Relaxed surfaces of CoGaMg (P4122)

Miller indices refer to the conventional cell with roughly a = 5.0 Å, c = 7.1 Å. A slab's termination, or an adsorbate's site, needn't be the most stable one. Unless it was free, the lattice is the bulk crystal's, which may come from another functional.

A (100) slab (24 Co, 24 Ga and 24 Mg atoms, net moment 33.5 μB), relaxed in r2SCAN:
72
Lattice="7.0024 0 0 0 10.0044 0 0 0 29.3266" pbc="T T F"
Ga 6.941 3.787 7.281
Ga 3.563 6.217 7.281
Mg 4.318 3.732 8.341
Mg 6.186 6.272 8.341
Mg 6.208 1.214 8.381
Mg 4.296 8.79 8.381
Ga 1.822 2.485 8.451
Co 1.751 5.002 8.478
Ga 1.679 7.52 8.451
Co 1.751 0 8.589
Co 3.488 1.131 9.625
Co 0.013 8.873 9.625
Co 0.031 3.884 9.73
Co 3.47 6.12 9.73
Co 5.252 0 10.688
Ga 5.261 2.508 10.711
Ga 5.243 7.497 10.711
Co 5.252 5.002 10.819
Mg 0.883 1.247 10.87
Mg 2.629 3.774 10.856
Mg 0.872 6.231 10.856
Mg 2.618 8.758 10.87
Ga 3.518 1.089 12.137
Ga 6.986 8.915 12.137
Ga 6.992 3.9 12.21
Ga 3.512 6.104 12.21
Mg 6.124 1.226 13.44
Mg 4.38 8.779 13.44
Co 1.751 0 13.494
Ga 1.754 2.499 13.541
Mg 4.376 3.778 13.454
Co 1.751 5.002 13.545
Mg 6.127 6.226 13.454
Ga 1.747 7.505 13.541
Co 3.51 1.155 14.63
Co 6.994 8.85 14.63
Co 0.009 3.848 14.697
Co 3.492 6.157 14.697
Co 5.252 0 15.781
Ga 5.255 2.503 15.785
Co 5.252 5.002 15.833
Ga 5.248 7.502 15.785
Mg 0.875 1.224 15.873
Mg 2.622 3.777 15.887
Mg 0.879 6.228 15.887
Mg 2.626 8.781 15.873
Ga 3.491 1.102 17.116
Ga 0.011 8.902 17.116
Ga 0.017 3.913 17.19
Ga 3.484 6.091 17.19
Co 1.751 0 18.508
Mg 6.131 1.229 18.47
Mg 4.385 3.756 18.457
Mg 6.119 6.249 18.457
Mg 4.373 8.776 18.47
Ga 1.759 2.494 18.615
Co 1.751 5.002 18.638
Ga 1.742 7.51 18.615
Co 3.533 1.118 19.596
Co 6.971 8.887 19.596
Co 6.989 3.871 19.702
Co 3.514 6.133 19.702
Co 5.252 5.002 20.737
Co 5.252 0 20.848
Ga 5.323 2.518 20.876
Mg 2.707 3.788 20.945
Mg 0.795 6.216 20.945
Ga 5.18 7.487 20.876
Mg 0.817 1.27 20.986
Mg 2.685 8.734 20.986
Ga 3.439 1.215 22.046
Ga 0.062 8.789 22.046

A (100) slab (12 Co, 12 Ga and 12 Mg atoms, net moment 16.3 μB), relaxed in r2SCAN with the first 12 atoms held:
36
Lattice="5.0022 0 0 0 7.0024 0 0 0 28.0417" pbc="T T F"
Ga 1.108 0 12.162
Ga 3.894 3.501 12.162
Mg 1.216 4.376 13.447
Mg 3.786 6.127 13.447
Co 0 1.751 13.511
Ga 2.501 1.751 13.555
Co 1.152 0 14.663
Co 3.85 3.501 14.663
Co 0 5.252 15.815
Ga 2.501 5.252 15.772
Mg 3.786 0.875 15.88
Mg 1.216 2.626 15.88
Ga 3.866 3.534 7.192
Ga 1.136 6.97 7.192
Mg 1.264 4.34 8.326
Mg 3.738 6.164 8.326
Co 0 1.751 8.47
Ga 2.501 1.751 8.465
Co 1.152 0.016 9.677
Co 3.85 3.486 9.677
Ga 2.501 5.252 10.711
Mg 3.774 0.879 10.842
Mg 1.228 2.622 10.842
Co 0 5.252 10.764
Ga 1.104 0.006 17.169
Ga 3.899 3.495 17.169
Mg 1.226 4.391 18.415
Mg 3.776 6.113 18.415
Co 0 1.751 18.547
Ga 2.501 1.751 18.555
Co 3.864 3.505 19.702
Co 1.138 6.998 19.702
Co 0 5.252 20.722
Mg 3.784 0.79 20.818
Mg 1.218 2.711 20.818
Ga 2.501 5.252 20.802

A (101) slab (12 Co, 12 Ga and 12 Mg atoms, net moment 17 μB), relaxed in r2SCAN with the first 14 atoms held:
36
Lattice="5.0022 0 0 0 8.6056 0 0 0 26.4751" pbc="T T F"
Mg 3.786 2.796 11.174
Mg 1.216 7.058 11.23
Ga 1.108 1.336 11.711
Co 3.85 5.639 11.711
Mg 1.216 4.22 12.192
Mg 3.786 8.483 12.248
Ga 2.501 6.419 13.631
Ga 3.894 4.185 13.746
Co 0 6.394 13.666
Co 1.152 8.488 13.746
Co 0 1.977 13.827
Ga 2.501 1.951 13.862
Mg 3.786 8.493 15.245
Mg 1.216 4.151 15.301
Mg 1.256 1.324 7.157
Ga 1.199 4.14 7.591
Co 3.789 0.01 7.684
Mg 1.252 7.017 8.003
Mg 3.755 2.85 8.13
Ga 2.486 0.725 9.595
Co 4.992 0.708 9.574
Ga 3.926 7.068 9.637
Co 1.132 2.794 9.732
Co 0.027 4.879 9.706
Ga 2.52 4.869 9.759
Co 3.864 2.752 15.78
Ga 1.117 7.053 15.781
Mg 3.751 5.598 16.269
Mg 1.244 1.302 16.391
Co 4.978 3.55 17.671
Ga 3.907 1.27 17.811
Ga 2.448 3.524 17.811
Co 1.147 5.592 17.755
Co 4.946 7.664 17.814
Ga 2.428 7.707 18.118
Mg 3.843 5.562 19.132

A (001) slab (16 Co, 16 Ga and 16 Mg atoms, net moment 22.7 μB), relaxed in r2SCAN:
48
Lattice="7.0742 0 0 0 7.0742 0 0 0 28.3248" pbc="T T F"
Mg 5.351 6.923 7.284
Ga 2.636 6.17 7.923
Ga 6.028 2.588 7.989
Co 0.752 0.708 8.111
Co 4.429 4.406 8.111
Mg 3.431 1.849 8.793
Mg 0.113 5.172 8.762
Ga 0.959 2.594 9.721
Co 6.282 0.773 9.787
Co 2.726 4.373 9.763
Ga 4.516 6.089 9.847
Mg 5.245 3.524 10.626
Mg 1.735 7.062 10.613
Ga 4.505 1.006 11.535
Co 2.699 2.71 11.514
Ga 0.983 4.512 11.528
Co 6.276 6.279 11.543
Mg 0.011 1.727 12.393
Mg 3.529 5.246 12.42
Ga 2.548 0.982 13.288
Co 4.353 2.719 13.278
Ga 6.081 4.52 13.281
Co 0.812 6.265 13.277
Mg 5.353 0.01 14.164
Mg 1.816 3.527 14.161
Co 0.815 0.818 15.047
Ga 6.085 2.555 15.037
Co 4.349 4.346 15.048
Ga 2.544 6.091 15.044
Mg 3.548 1.81 15.932
Mg 7.066 5.366 15.905
Co 6.236 0.827 16.81
Ga 0.967 2.531 16.79
Co 2.739 4.333 16.782
Ga 4.521 6.1 16.797
Mg 1.707 0.013 17.698
Mg 5.272 3.549 17.712
Co 2.745 2.764 18.538
Ga 0.979 4.523 18.478
Ga 4.496 0.943 18.603
Co 6.263 6.239 18.562
Mg 6.968 1.688 19.532
Mg 3.65 5.439 19.563
Co 4.29 2.829 20.214
Co 0.892 6.206 20.213
Ga 2.491 0.949 20.336
Ga 6.173 4.441 20.401
Mg 1.814 3.689 21.041

A (211) slab (20 Co, 20 Ga and 20 Mg atoms, net moment 28.5 μB), relaxed in r2SCAN with the first 19 atoms held:
60
Lattice="8.6056 0 0 -2.7902 9.5547 0 0 0 24.7696" pbc="T T F"
Ga 2.878 5.524 10.394
Mg 7.117 0.197 10.524
Mg 5.762 5.058 10.553
Ga 0.029 8.419 11.217
Co 1.424 3.768 11.422
Mg 4.337 7.199 12.093
Mg 5.693 2.41 12.181
Co -1.424 6.708 12.319
Ga 2.263 9.247 12.343
Co 3.519 4.302 12.445
Co -0.67 4.439 12.361
Ga -0.029 2.056 12.525
Ga -2.205 9.049 12.464
Mg 2.854 1.59 12.684
Mg 1.419 6.284 12.655
Ga 5.727 4.951 13.348
Co 7.122 0.3 13.553
Mg 1.43 3.731 14.224
Mg -0.005 8.496 14.312
Co 1.358 1.189 7.32
Mg 4.296 4.631 7.812
Mg 2.947 9.318 7.935
Ga 2.196 6.559 8.061
Co 7.962 1.803 8.235
Mg 1.369 3.726 8.182
Co 7.105 4.109 8.168
Ga 6.452 6.421 8.226
Ga 5.72 8.956 8.162
Co 3.369 1.685 8.266
Mg 0.001 8.515 8.319
Ga 5.645 2.336 8.812
Co 4.314 7.207 9.259
Mg 1.387 1.109 10.011
Mg 0.012 5.882 9.997
Co 4.266 0.605 10.112
Ga -0.638 3.157 10.218
Co 2.244 7.928 10.219
Co -2.189 7.777 10.322
Ga 3.494 2.963 10.352
Co 5.029 0.969 14.454
Co 4.321 3.237 14.487
Ga -0.619 5.75 14.458
Co 0.591 0.822 14.592
Ga 3.513 5.598 14.59
Ga 2.877 8.154 14.697
Mg 7.12 2.812 14.789
Mg 5.759 7.652 14.771
Ga 2.851 1.497 15.534
Co 1.444 6.399 15.725
Mg 7.107 0.235 16.493
Co -1.429 9.309 16.52
Mg 5.762 5.001 16.578
Co 3.643 6.915 16.646
Co -0.718 7.015 16.558
Ga 0.626 2.177 16.708
Ga 5.076 2.187 16.704
Mg 2.861 4.183 16.912
Ga 0.049 4.69 16.872
Mg 1.327 8.811 17
Ga 5.734 7.642 17.55
